Relaxed structures: P4/mmm CoPt(001) on Fm-3m TaN(100)

5 cells of CoPt(001) on 4 of TaN(100), with [2-10] along [011]; the film is strained by +3.9% and +3.9% in the plane and −4.3% along its normal. The learned potential PET-MAD placed the film on the substrate, for up to three pairs of terminations. DFT then relaxed up to 6 Å on each side of the interface, with the rest of the substrate held and the rest of the film rigid, and the same atoms of each slab alone.

The interface (20 Co, 24 N, 20 Pt and 24 Ta atoms), relaxed in r2SCAN+rVV10:
88
Lattice="6.2063 0 0 0 6.2063 0 0 0 40.32" pbc="T T F"
N 2.826 3.003 7.019
N 5.929 3.003 7.019
N 2.826 6.106 7.019
N 5.929 6.106 7.019
Ta 1.272 1.448 7.38
Ta 4.376 1.448 7.38
Ta 1.272 4.551 7.38
Ta 4.376 4.551 7.38
Ta 2.865 3.025 9.305
Ta 5.969 3.025 9.305
Ta 2.865 6.128 9.305
Ta 5.969 6.128 9.305
N 1.314 1.476 9.556
N 4.418 1.476 9.556
N 1.314 4.58 9.556
N 4.418 4.58 9.556
N 2.802 3.011 11.56
N 5.905 3.011 11.56
N 2.802 6.114 11.56
N 5.905 6.114 11.56
Ta 1.259 1.462 11.771
Ta 4.362 1.462 11.771
Ta 1.259 4.565 11.771
Ta 4.362 4.565 11.771
Ta 2.712 0.036 13.847
N 4.575 1.273 13.85
Ta 5.812 3.135 13.847
N 1.464 4.38 13.841
N 4.19 4.766 13.843
Ta 6.055 6 13.845
N 1.084 1.658 13.852
Ta 2.945 2.907 13.862
Ta 1.343 1.429 15.96
Ta 4.319 1.514 15.957
Ta 4.415 4.496 15.957
Ta 1.238 4.617 15.956
N 5.975 2.972 16.135
N 2.873 6.072 16.133
N 5.894 6.153 16.08
N 2.787 3.058 16.217
N 4.349 1.414 18.075
N 1.23 1.459 18.077
N 4.461 4.541 18.078
N 1.283 4.647 18.073
Ta 5.946 3.015 18.531
Ta 2.829 6.12 18.541
Ta 5.922 6.119 18.627
Ta 2.838 3.022 18.702
Pt 2.268 1.181 20.785
Pt 4.696 2.466 20.776
Pt 0.987 3.608 20.778
Pt 3.412 4.891 20.787
Pt 5.952 6.146 21.048
Co 3.975 0.573 22.586
Co 0.373 1.904 22.594
Co 2.849 3.023 22.63
Co 5.315 4.171 22.586
Co 1.694 5.492 22.593
Pt 5.94 6.14 24.255
Pt 2.197 1.159 24.366
Pt 4.703 2.381 24.36
Pt 0.968 3.687 24.371
Pt 3.502 4.896 24.355
Co 4.084 0.551 26.13
Co 0.36 1.793 26.13
Co 2.843 3.034 26.13
Co 5.325 4.275 26.13
Co 1.602 5.516 26.13
Pt 2.222 1.172 27.906
Pt 4.705 2.413 27.906
Pt 0.981 3.655 27.906
Pt 3.463 4.896 27.906
Pt 5.946 6.137 27.906
Co 4.084 0.551 29.683
Co 0.36 1.793 29.683
Co 2.843 3.034 29.683
Co 5.325 4.275 29.683
Co 1.602 5.516 29.683
Pt 2.222 1.172 31.459
Pt 4.705 2.413 31.459
Pt 0.981 3.655 31.459
Pt 3.463 4.896 31.459
Pt 5.946 6.137 31.459
Co 4.084 0.551 33.235
Co 0.36 1.793 33.235
Co 2.843 3.034 33.235
Co 5.325 4.275 33.235
Co 1.602 5.516 33.235

The strained slab of P4/mmm CoPt(001) alone (20 Co and 20 Pt atoms), relaxed in r2SCAN+rVV10:
40
Lattice="6.2063 0 0 0 6.2063 0 0 0 25.6" pbc="T T F"
Pt 2.237 1.172 6.653
Pt 4.719 2.414 6.653
Pt 0.995 3.655 6.653
Pt 3.478 4.896 6.653
Pt 5.96 6.137 6.653
Co 4.099 0.552 8.311
Co 0.375 1.793 8.311
Co 2.857 3.034 8.311
Co 5.34 4.276 8.311
Co 1.616 5.517 8.311
Pt 2.237 1.172 10.172
Pt 4.719 2.414 10.172
Pt 0.995 3.655 10.172
Pt 3.478 4.896 10.172
Pt 5.96 6.137 10.172
Co 4.099 0.552 11.912
Co 0.375 1.793 11.912
Co 2.857 3.034 11.912
Co 5.34 4.275 11.912
Co 1.616 5.517 11.912
Pt 2.237 1.172 13.688
Pt 4.719 2.413 13.688
Pt 0.995 3.655 13.688
Pt 3.478 4.896 13.688
Pt 5.96 6.137 13.688
Co 4.099 0.552 15.465
Co 0.375 1.793 15.465
Co 2.857 3.034 15.465
Co 5.34 4.275 15.465
Co 1.616 5.517 15.465
Pt 2.237 1.172 17.241
Pt 4.719 2.413 17.241
Pt 0.995 3.655 17.241
Pt 3.478 4.896 17.241
Pt 5.96 6.137 17.241
Co 4.099 0.552 19.017
Co 0.375 1.793 19.017
Co 2.857 3.034 19.017
Co 5.34 4.275 19.017
Co 1.616 5.517 19.017

The interface (20 Co, 24 N, 20 Pt and 24 Ta atoms), relaxed in r2SCAN+rVV10:
88
Lattice="6.2063 0 0 0 6.2063 0 0 0 40.32" pbc="T T F"
N 2.826 3.003 7.16
N 5.929 3.003 7.16
N 2.826 6.106 7.16
N 5.929 6.106 7.16
Ta 1.272 1.448 7.521
Ta 4.376 1.448 7.521
Ta 1.272 4.551 7.521
Ta 4.376 4.551 7.521
Ta 2.865 3.025 9.447
Ta 5.969 3.025 9.447
Ta 2.865 6.128 9.447
Ta 5.969 6.128 9.447
N 1.314 1.476 9.698
N 4.418 1.476 9.698
N 1.314 4.58 9.698
N 4.418 4.58 9.698
N 2.802 3.011 11.702
N 5.905 3.011 11.702
N 2.802 6.114 11.702
N 5.905 6.114 11.702
Ta 1.259 1.462 11.913
Ta 4.362 1.462 11.913
Ta 1.259 4.565 11.913
Ta 4.362 4.565 11.913
Ta 2.704 0.035 14.001
N 4.564 1.28 13.972
N 1.103 1.668 14.021
Ta 2.956 2.926 13.975
Ta 5.817 3.13 13.974
N 1.462 4.387 14.02
N 4.206 4.774 13.974
Ta 6.066 6.021 13.999
Ta 1.384 1.456 16.124
Ta 4.319 1.542 16.075
Ta 4.455 4.518 16.075
Ta 1.182 4.604 16.122
N 5.908 0.003 16.245
N 2.868 6.059 16.243
N 5.98 2.957 16.295
N 2.795 3.104 16.294
N 4.322 1.488 18.176
N 4.454 4.575 18.175
N 1.315 1.484 18.319
N 1.256 4.578 18.319
Ta 2.891 6.148 18.585
Ta 5.881 6.12 18.589
Ta 5.882 2.94 18.71
Ta 2.898 3.125 18.713
Co 1.67 1.563 20.39
Co 0.921 4.508 20.39
Co 5.542 0.557 20.785
Co 4.4 3.033 20.778
Co 3.257 5.512 20.784
Pt 0.096 2.434 22.331
Pt 2.494 3.646 22.332
Pt 3.706 1.196 22.41
Pt 5.088 4.877 22.42
Pt 1.288 6.145 22.414
Co 3.172 5.483 24.145
Co 5.599 0.59 24.15
Co 1.878 1.842 24.18
Co 4.409 3.021 24.158
Co 0.721 4.256 24.182
Pt 3.775 1.177 25.941
Pt 0.051 2.418 25.941
Pt 2.533 3.659 25.941
Pt 5.016 4.9 25.941
Pt 1.292 6.142 25.941
Co 5.636 0.556 27.717
Co 1.913 1.797 27.717
Co 4.395 3.038 27.717
Co 0.671 4.28 27.717
Co 3.154 5.521 27.717
Pt 3.775 1.177 29.494
Pt 0.051 2.418 29.494
Pt 2.533 3.659 29.494
Pt 5.016 4.9 29.494
Pt 1.292 6.142 29.494
Co 5.636 0.556 31.27
Co 1.913 1.797 31.27
Co 4.395 3.038 31.27
Co 0.671 4.28 31.27
Co 3.154 5.521 31.27
Pt 3.775 1.177 33.047
Pt 0.051 2.418 33.047
Pt 2.533 3.659 33.047
Pt 5.016 4.9 33.047
Pt 1.292 6.142 33.047

The strained slab of P4/mmm CoPt(001) alone (20 Co and 20 Pt atoms), relaxed in r2SCAN+rVV10:
40
Lattice="6.2063 0 0 0 6.2063 0 0 0 25.6" pbc="T T F"
Co 1.94 1.789 6.63
Co 5.627 0.563 6.651
Co 4.413 3.067 6.676
Co 0.678 4.288 6.652
Co 3.188 5.497 6.675
Pt 3.786 1.182 8.369
Pt 0.076 2.425 8.37
Pt 2.542 3.651 8.387
Pt 5.035 4.91 8.411
Pt 1.299 6.146 8.354
Co 5.644 0.58 10.14
Co 1.938 1.771 10.146
Co 4.447 3.034 10.145
Co 0.695 4.306 10.144
Co 3.127 5.514 10.143
Pt 3.791 1.178 11.912
Pt 0.067 2.42 11.912
Pt 2.549 3.661 11.912
Pt 5.032 4.902 11.912
Pt 1.308 6.143 11.912
Co 5.652 0.558 13.688
Co 1.929 1.799 13.688
Co 4.411 3.04 13.688
Co 0.687 4.282 13.688
Co 3.17 5.523 13.688
Pt 3.791 1.178 15.465
Pt 0.067 2.42 15.465
Pt 2.549 3.661 15.465
Pt 5.032 4.902 15.465
Pt 1.308 6.143 15.465
Co 5.652 0.558 17.241
Co 1.929 1.799 17.241
Co 4.411 3.04 17.241
Co 0.687 4.282 17.241
Co 3.17 5.523 17.241
Pt 3.791 1.178 19.017
Pt 0.067 2.42 19.017
Pt 2.549 3.661 19.017
Pt 5.032 4.902 19.017
Pt 1.308 6.143 19.017
